Relaxed structures: C2/m As2Te3(001) on R-3m KDyS2(10-11)

2 cells of As2Te3(001) on 2 of KDyS2(10-11), with [1-10] along [01-1-1]; the film is strained by +0.5% and −0.1% in the plane and +0.0% along its normal. The learned potential PET-MAD placed the film on the substrate, for up to three pairs of terminations. DFT then relaxed up to 6 Å on each side of the interface, with the rest of the substrate held and the rest of the film rigid, and the same atoms of each slab alone.

The interface (24 As, 12 Dy, 12 K, 24 S and 36 Te atoms), relaxed in r2SCAN+rVV10:
108
Lattice="-2.0092 7.3659 0 -8.0367 0 0 0 0 64" pbc="T T F"
K -6.052 4.329 6.611
S -8.003 6.512 7.446
S -4.051 6.447 7.491
Dy -8.052 0.422 8.522
Dy -4.005 0.496 8.568
S -6.047 2.287 9.246
S -1.99 2.226 9.306
K -3.977 4.549 10.024
K -8.078 4.565 10.003
S -6.038 6.878 11.018
S -1.998 6.878 11.008
Dy -6.03 1.242 11.84
Dy -2.005 1.224 11.847
S -8.037 2.863 12.764
S -4.018 2.863 12.764
K -6.028 5.174 13.57
K -2.009 5.174 13.57
S -6.028 0.118 14.376
S -2.009 0.118 14.376
Dy -8.037 1.765 15.288
Dy -4.018 1.765 15.288
S -6.028 3.411 16.201
S -2.009 3.411 16.201
K -8.037 5.722 17.007
K -4.018 5.722 17.007
S -8.037 0.666 17.813
S -4.018 0.666 17.813
Dy -6.028 2.313 18.725
Dy -2.009 2.313 18.725
S -8.037 3.959 19.637
S -4.018 3.959 19.637
K -6.028 6.27 20.443
K -2.009 6.27 20.443
S -6.028 1.214 21.249
S -2.009 1.214 21.249
Dy -8.036 2.849 22.163
Dy -4.017 2.846 22.151
S -6.021 4.55 23.016
S -2.012 4.545 23.014
K -8.088 6.868 23.984
K -3.962 6.861 23.982
S -8.047 1.823 24.701
S -4.003 1.792 24.708
Dy -6.037 3.534 25.471
Dy -1.99 3.578 25.493
S -8.008 4.975 26.529
S -4.035 4.953 26.517
K -5.993 7.302 27.179
As -6.014 3.258 28.698
As -1.982 3.275 28.678
Te -1.984 5.601 29.829
Te -6.01 5.542 29.948
Te -8.037 2.019 30.004
Te -3.998 2.04 30.036
As -8.043 4.561 31.698
As -3.956 4.598 31.699
Te -8.012 7.023 32.857
Te -3.988 7.035 32.862
Te -6.01 3.484 33.381
Te -1.995 3.475 33.402
As -6.006 5.958 34.559
As -1.988 5.958 34.559
Te -8.018 1.216 36.017
Te -3.999 1.216 36.017
Te -8.016 5.056 36.49
Te -3.997 5.056 36.49
As -6.009 0.125 37.514
As -1.99 0.125 37.514
As -6.007 3.674 38.775
As -1.989 3.674 38.775
Te -6.009 6.109 39.799
Te -1.99 6.109 39.799
Te -8.016 2.583 40.272
Te -3.998 2.583 40.272
As -8.018 5.207 41.731
As -3.999 5.207 41.731
Te -6.006 0.378 42.811
Te -1.988 0.378 42.811
Te -6.008 4.235 43.469
Te -1.99 4.235 43.469
As -6.006 6.772 44.55
As -1.988 6.772 44.55
Te -8.018 2.03 46.008
Te -3.999 2.03 46.008
Te -8.016 5.87 46.481
Te -3.997 5.87 46.481
As -6.009 0.939 47.505
As -1.99 0.939 47.505
As -6.007 4.488 48.766
As -1.989 4.488 48.766
Te -6.009 6.923 49.79
Te -1.99 6.923 49.79
Te -8.016 3.397 50.263
Te -3.998 3.397 50.263
As -8.018 6.021 51.722
As -3.999 6.021 51.722
Te -6.007 1.185 52.812
Te -1.988 1.185 52.812
Te -6.009 5.04 53.476
Te -1.991 5.04 53.476
As -8.014 0.183 54.567
As -3.996 0.183 54.567
Te -8.032 2.903 55.95
Te -4.013 2.903 55.95
Te -8.021 6.742 56.532
Te -4.002 6.742 56.532
As -6.023 1.827 57.386
As -2.004 1.827 57.386

The slab of R-3m KDyS2(10-11) alone (12 Dy, 12 K and 24 S atoms), relaxed in r2SCAN+rVV10:
48
Lattice="-2.0092 7.3659 0 -8.0367 0 0 0 0 34.56" pbc="T T F"
K -6.052 4.329 6.876
S -8.003 6.512 7.711
S -4.051 6.447 7.756
Dy -8.052 0.422 8.787
Dy -4.005 0.496 8.834
S -6.047 2.287 9.511
S -1.99 2.226 9.572
K -3.977 4.549 10.289
K -8.078 4.565 10.268
S -6.038 6.878 11.284
S -1.998 6.878 11.273
Dy -6.03 1.242 12.105
Dy -2.005 1.224 12.112
S -8.037 2.863 13.029
S -4.018 2.863 13.029
K -6.028 5.174 13.835
K -2.009 5.174 13.835
S -6.028 0.118 14.641
S -2.009 0.118 14.641
Dy -8.037 1.765 15.553
Dy -4.018 1.765 15.553
S -6.028 3.411 16.466
S -2.009 3.411 16.466
K -8.037 5.722 17.272
K -4.018 5.722 17.272
S -8.037 0.666 18.078
S -4.018 0.666 18.078
Dy -6.028 2.313 18.99
Dy -2.009 2.313 18.99
S -8.037 3.959 19.902
S -4.018 3.959 19.902
K -6.028 6.27 20.708
K -2.009 6.27 20.708
S -6.028 1.214 21.515
S -2.009 1.214 21.515
Dy -8.038 2.85 22.42
Dy -4.015 2.833 22.423
S -6.015 4.559 23.257
S -2.021 4.559 23.267
K -8.08 6.897 24.256
K -3.973 6.884 24.275
S -4.002 1.79 25.03
S -8.056 1.854 24.963
Dy -6.041 3.585 25.692
Dy -1.994 3.647 25.731
S -4.048 4.936 26.811
S -8.005 4.989 26.78
K -6.007 7.106 27.678

The strained slab of C2/m As2Te3(001) alone (24 As and 36 Te atoms), relaxed in r2SCAN+rVV10:
60
Lattice="-2.0092 7.3659 0 -8.0367 0 0 0 0 43.2" pbc="T T F"
As -5.988 2.926 7.385
As -1.97 2.926 7.385
Te -5.992 5.384 8.214
Te -1.974 5.384 8.213
Te -8.006 1.884 8.867
Te -3.988 1.884 8.867
As -8.004 4.591 10.165
As -3.985 4.591 10.165
Te -8.003 7.07 11.298
Te -3.985 7.07 11.298
Te -6.001 3.562 11.883
Te -1.983 3.562 11.883
As -5.999 6.072 13.02
As -1.981 6.072 13.02
Te -8.011 1.33 14.479
Te -3.992 1.33 14.479
Te -8.009 5.17 14.951
Te -3.99 5.17 14.951
As -6.001 0.239 15.975
As -1.983 0.239 15.975
As -6 3.788 17.236
As -1.982 3.788 17.236
Te -6.002 6.223 18.26
Te -1.983 6.223 18.26
Te -8.009 2.697 18.733
Te -3.991 2.697 18.733
As -8.011 5.321 20.192
As -3.992 5.321 20.192
Te -5.999 0.492 21.272
Te -1.981 0.492 21.272
Te -6.001 4.349 21.93
Te -1.983 4.349 21.93
As -5.999 6.886 23.011
As -1.981 6.886 23.011
Te -8.011 2.144 24.47
Te -3.992 2.144 24.47
Te -8.009 5.984 24.942
Te -3.99 5.984 24.942
As -6.001 1.053 25.966
As -1.983 1.053 25.966
As -6 4.602 27.227
As -1.982 4.602 27.227
Te -6.002 7.037 28.251
Te -1.983 7.037 28.251
Te -8.009 3.511 28.724
Te -3.991 3.511 28.724
As -8.011 6.135 30.183
As -3.992 6.135 30.183
Te -6 1.299 31.273
Te -1.981 1.299 31.273
Te -6.002 5.154 31.937
Te -1.984 5.154 31.937
As -8.007 0.297 33.028
As -3.989 0.297 33.028
Te -8.024 3.017 34.411
Te -4.006 3.017 34.411
Te -8.014 6.856 34.993
Te -3.995 6.856 34.993
As -6.016 1.941 35.847
As -1.997 1.941 35.847
